Relaxed surfaces of BaCu2O2 (I41/amd)

Miller indices refer to the conventional cell with roughly a = 5.7 Å, c = 10.1 Å. A slab's termination, or an adsorbate's site, needn't be the most stable one. Unless it was free, the lattice is the bulk crystal's, which may come from another functional.

A (100) slab (8 Ba, 16 Cu and 16 O atoms), relaxed in r2SCAN:
40
Lattice="5.7286 0 0 0 10.0344 0 0 0 27.2572" pbc="T T F"
Cu 4.296 3.144 9.025
Ba 1.432 1.336 9.311
Cu 2.872 5.042 9.323
Cu 5.721 5.042 9.323
Ba 4.296 8.684 9.281
O 4.296 1.312 9.366
O 4.296 6.148 9.42
O 1.432 8.894 9.359
O 1.432 3.963 9.504
Cu 1.432 7.647 10.659
Cu 4.296 2.051 11.137
O 1.432 6.361 11.983
O 1.432 1.099 12.142
O 4.296 8.829 12.094
Cu 2.866 9.985 12.107
Cu 5.727 9.985 12.107
Ba 4.296 6.178 12.193
O 4.296 3.488 12.343
Ba 1.432 3.733 12.27
Cu 1.432 7.471 13.428
Cu 4.296 2.454 13.829
O 1.432 8.506 14.914
Ba 4.296 8.75 14.987
Ba 1.432 1.161 15.065
O 4.296 6.117 15.115
O 1.432 3.812 15.164
Cu 0.002 4.968 15.15
Cu 2.863 4.968 15.15
O 4.296 1.344 15.274
Cu 1.432 7.068 16.12
Cu 4.296 2.629 16.598
O 1.432 1.131 17.837
O 4.296 8.98 17.753
Cu 0.008 0.025 17.935
Cu 2.857 0.025 17.935
O 4.296 3.877 17.898
O 1.432 6.329 17.891
Ba 4.296 6.353 17.946
Ba 1.432 3.667 17.977
Cu 1.432 8.161 18.232

A (112) slab (8 Ba, 16 Cu and 16 O atoms), relaxed in r2SCAN with the first 16 atoms held:
40
Lattice="6.4483 0 0 0 8.1015 0 0 0 28.4069" pbc="T T F"
Cu 5.263 0 12.628
O 0.331 1.013 12.551
O 3.555 3.038 12.551
Cu 2.039 4.051 12.628
O 0.522 5.063 12.705
O 3.746 7.089 12.705
Ba 2.378 1.013 14.203
Ba 5.603 3.038 14.203
Cu 0.766 6.076 14.203
Cu 3.99 6.076 14.203
O 4.235 5.063 15.702
O 1.011 7.089 15.702
Cu 5.942 0 15.779
Cu 2.718 4.051 15.779
O 4.426 1.013 15.856
O 1.201 3.038 15.856
Ba 0.606 1.565 7.924
O 5.407 7.903 8.232
Cu 4.253 6.514 8.556
Cu 4.001 0.708 8.959
O 3.061 5.44 9.413
Cu 1.703 4.261 9.53
O 2.392 1.177 9.621
O 0.163 3.289 9.674
Cu 3.001 2.169 11.026
Ba 4.959 4.781 11.016
Ba 1.776 7.106 11.044
Cu 0.33 2.158 11.13
Ba 6.27 4.991 17.146
Cu 1.439 2.041 17.344
Cu 4.513 2.125 17.316
Ba 3.158 7.253 17.691
O 4.732 3.3 18.694
Cu 0.088 8.041 18.724
O 1.556 1.014 18.822
Cu 3.08 3.948 19.129
O 5.286 6.793 19.071
O 1.468 4.509 19.775
Cu 0.265 5.872 19.81
Ba 0.062 2.574 20.278

A (103) slab (8 Ba, 16 Cu and 16 O atoms), relaxed in r2SCAN with the first 18 atoms held:
40
Lattice="5.7286 0 0 -2.8643 9.9504 0 0 0 26.887" pbc="T T F"
O 4.296 2.015 11.255
Ba 1.432 5.692 11.872
O -1.432 5.754 11.978
Cu 0 2.586 12.233
Cu 2.864 2.586 12.233
Cu -1.432 7.561 12.233
O -1.432 9.369 12.488
Ba 1.432 9.43 12.594
O 1.432 3.157 13.21
Cu -1.432 5.088 13.677
O 1.432 7.019 14.144
Ba 1.432 0.745 14.76
O 4.296 0.807 14.866
Cu 4.296 2.614 15.121
Cu 0 7.589 15.121
Cu 2.864 7.589 15.121
O 4.296 4.422 15.376
Ba 1.432 4.483 15.482
Cu 1.432 6.01 8.666
O -1.432 6.832 8.697
Ba 4.296 0.779 9.003
O 1.432 0.834 9.116
Cu 1.432 2.611 9.357
Cu -0.048 7.726 9.404
Cu 2.912 7.726 9.404
O 1.432 4.398 9.541
Ba 4.296 4.539 9.74
O 1.432 8.515 10.135
Cu 1.432 0.121 10.798
O -1.432 8.214 16.082
Cu 4.296 0.115 16.574
O 1.432 1.658 17.091
O 1.432 5.81 17.512
Cu -0.067 2.411 17.793
Cu 2.932 2.411 17.793
Ba -1.432 5.555 17.793
Cu 1.432 7.557 17.807
O 1.432 9.313 18.228
Ba -1.432 9.443 18.363
O 4.296 3.27 18.562

A (110) slab (12 Ba, 24 Cu and 24 O atoms), relaxed in r2SCAN:
60
Lattice="8.1015 0 0 0 10.0344 0 0 0 27.9522" pbc="T T F"
Ba 2.017 0.782 7.602
O 0.799 3.149 8.134
O 1.075 8.773 8.16
Cu 7.993 4.582 8.911
Cu 7.728 2.109 9.048
Cu 2.105 7.558 8.998
Ba 7.102 8.587 9.623
O 3.051 0.984 9.947
O 7.262 5.962 9.863
O 2.777 6.143 9.932
Ba 2.767 3.648 9.985
Cu 3.642 9.226 10.105
O 6.936 1.09 10.314
Cu 6.029 4.989 10.786
Cu 4.072 7.064 10.813
Cu 1.727 0.213 11.08
Cu 0.025 2.117 11.375
O 4.954 8.521 11.592
O 4.987 3.856 11.789
Ba 0.866 6.243 11.907
Ba 5.005 1.225 11.984
O 0.845 8.902 12.011
O 0.967 3.537 12.121
Cu 5.891 7.429 12.737
Cu 4.046 5.072 12.778
Cu 7.888 9.979 13.039
Cu 2.035 2.443 13.109
O 3.051 6.187 13.826
O 6.887 6.4 13.871
Ba 6.954 3.747 13.968
Ba 2.819 8.764 13.968
O 6.887 1.093 14.065
O 3.051 1.307 14.11
Cu 2.035 5.05 14.827
Cu 7.888 7.549 14.898
Cu 5.891 0.065 15.199
Cu 4.046 2.422 15.158
O 0.967 3.956 15.816
O 0.845 8.626 15.925
Ba 0.866 1.251 16.029
Ba 5.005 6.268 15.953
O 4.987 3.637 16.147
O 4.954 9.007 16.345
Cu 0.025 5.377 16.561
Cu 1.727 7.281 16.857
Cu 4.072 0.429 17.124
Cu 6.029 2.504 17.151
O 6.936 6.403 17.622
Cu 3.642 8.302 17.831
O 2.777 1.35 18.004
Ba 2.767 3.845 17.951
O 3.051 6.509 17.989
O 7.262 1.532 18.074
Ba 7.102 8.941 18.314
Cu 7.728 5.385 18.889
Cu 2.105 9.97 18.939
Cu 7.993 2.912 19.026
O 0.799 4.345 19.802
O 1.075 8.754 19.777
Ba 2.017 6.711 20.334

A (211) slab (10 Ba, 20 Cu and 20 O atoms), relaxed in r2SCAN with the first 17 atoms held:
50
Lattice="6.4483 0 0 -1.1855 10.2863 0 0 0 27.9314" pbc="T T F"
Ba -0.253 6.193 11.934
O 3.659 1.121 11.964
O 1.794 7.712 12.585
Cu 5.176 0.651 12.865
O 0.924 3.876 13.145
O 0.244 0.181 13.765
Ba 2.971 5.395 13.795
Cu 5.856 3.548 14.106
Cu 2.039 8.691 14.106
Cu 5.263 8.691 14.106
Ba 2.292 1.701 14.416
O 5.018 6.915 14.446
O 4.339 3.22 15.067
Cu 0.087 6.445 15.347
O 2.283 9.67 15.627
O 1.603 5.975 16.247
Ba 5.516 0.903 16.278
O 3.609 2.395 8.605
Ba 5.5 3.935 8.719
O 1.321 8.805 8.8
Cu 1.46 7.014 9.087
Ba 4.506 0.223 9.239
Cu -0.426 8.415 9.201
Cu 1.972 2.292 9.33
O 1.037 5.33 9.591
Cu 3.703 7.023 9.876
O 0.302 1.947 10.04
Cu 2.667 4.923 10.235
O 4.75 8.432 10.545
O 4.269 4.641 11.058
Cu 3.977 2.876 11.528
Ba 0.371 10.061 11.494
Cu 0.563 2.904 11.612
Cu 3.4 8.318 11.903
Cu 0.569 9.184 16.168
Cu 1.471 4.161 16.621
Cu 4.494 4.182 16.644
O 1.366 2.34 16.942
Ba 3.476 7.538 17.233
O -0.926 9.177 17.313
Cu 3.004 2.11 17.819
O 4.596 5.22 18.156
Cu 0.423 9.075 18.525
O 4.526 1.514 18.684
Cu 3.106 4.496 18.953
Ba 0.358 6.083 19.056
Cu 2.589 10.194 19.108
O 1.942 8.502 19.321
Ba 0.458 1.991 19.526
O 1.534 4.109 19.782

A (312) slab (12 Ba, 24 Cu and 24 O atoms), relaxed in r2SCAN with the first 26 atoms held:
60
Lattice="6.4483 0 0 2.7181 14.9856 0 0 0 26.1065" pbc="T T F"
Cu 2.039 7.954 11.349
Cu 5.263 7.954 11.349
O 5.507 9.763 11.308
O 6.187 13.509 11.308
O 4.339 2.4 11.391
O 5.018 6.146 11.391
Cu 6.535 5.534 12.201
Ba 7.554 11.153 12.201
Cu 4.67 13.026 12.201
Ba 8.234 14.9 12.201
O 1.603 4.921 13.012
O 2.283 8.668 13.012
O 1.115 1.305 13.095
Cu 1.359 3.113 13.053
Cu 4.583 3.113 13.053
O 3.153 12.544 13.095
Cu 2.631 0.692 13.905
Ba 3.651 6.312 13.905
Cu 7.215 8.185 13.905
Ba 4.33 10.058 13.905
O 4.148 0.08 14.716
O 4.828 3.826 14.716
O 5.698 7.702 14.799
O 6.377 11.449 14.799
Cu 3.398 13.257 14.757
Cu 6.622 13.257 14.757
O 5.142 7.929 8.27
O 4.253 12.9 8.272
Ba 6.332 9.991 8.709
Cu 2.972 14.164 8.68
Ba 6.331 5.931 8.903
Cu 3.515 7.641 9.002
Cu 3.129 11.685 9.046
O 5.392 0.357 9.053
Cu 6.488 1.786 9.093
O 1.048 3.232 9.606
Ba 3.08 0.986 9.713
O 1.919 7.071 9.719
Cu 5.199 13.033 9.823
O 2.131 10.434 9.886
Cu 3.775 9.905 10.592
Ba 2.9 4.719 10.689
Cu 6.088 3.159 10.967
Cu 3.078 3.066 15.139
Ba 6.267 1.508 15.417
Cu 8.11 11.307 15.514
O 3.305 10.779 16.22
Cu 6.685 8.18 16.283
Ba 6.086 5.241 16.392
O 3.517 14.141 16.388
O 1.67 2.994 16.501
Cu 2.677 4.442 17.01
O 3.772 5.872 17.046
Cu 2.307 9.529 17.061
Cu 8.37 13.57 17.104
Ba 2.835 0.295 17.204
Cu 2.462 7.051 17.424
Ba 5.553 11.22 17.398
O 7.63 8.314 17.835
O 6.743 13.282 17.837
